Relaxed crystal structures

YbFe4Ge2 (P42/mnm), relaxed in r2SCAN:
{"group": "P4_2/mnm", "cell": {"a": 7.866, "c": 3.429}, "sites": [["Yb", "2a", 0, 0, 0], ["Fe", "8i", 0.1533, 0.5719, 0], ["Ge", "4f", 0.2841, 0.2841, 0]]}

CaFe4As2 (P42/mnm), relaxed in r2SCAN:
{"group": "P4_2/mnm", "cell": {"a": 7.677, "c": 3.707}, "sites": [["Ca", "2a", 0, 0, 0], ["Fe", "8i", 0.1463, 0.5806, 0], ["As", "4f", 0.2846, 0.2846, 0]]}

YFe4Sb2 (P42/mnm), relaxed in r2SCAN:
{"group": "P4_2/mnm", "cell": {"a": 7.805, "c": 4.069}, "sites": [["Y", "2a", 0, 0, 0], ["Fe", "8i", 0.1261, 0.5878, 0], ["Sb", "4f", 0.2861, 0.2861, 0]]}

LaFe4As2 (P42/mnm), relaxed in r2SCAN:
{"group": "P4_2/mnm", "cell": {"a": 7.785, "c": 3.763}, "sites": [["La", "2a", 0, 0, 0], ["Fe", "8i", 0.1456, 0.5781, 0], ["As", "4f", 0.2808, 0.2808, 0]]}

ThFe4As2 (P42/mnm), relaxed in r2SCAN:
{"group": "P4_2/mnm", "cell": {"a": 7.566, "c": 3.869}, "sites": [["Th", "2a", 0, 0, 0], ["Fe", "8i", 0.1481, 0.5844, 0], ["As", "4f", 0.2841, 0.2841, 0]]}

YFe4Cu2 (P42/mnm), relaxed in r2SCAN:
{"group": "P4_2/mnm", "cell": {"a": 7.193, "c": 3.978}, "sites": [["Y", "2a", 0, 0, 0], ["Fe", "8i", 0.1405, 0.5927, 0], ["Cu", "4f", 0.2818, 0.2818, 0]]}
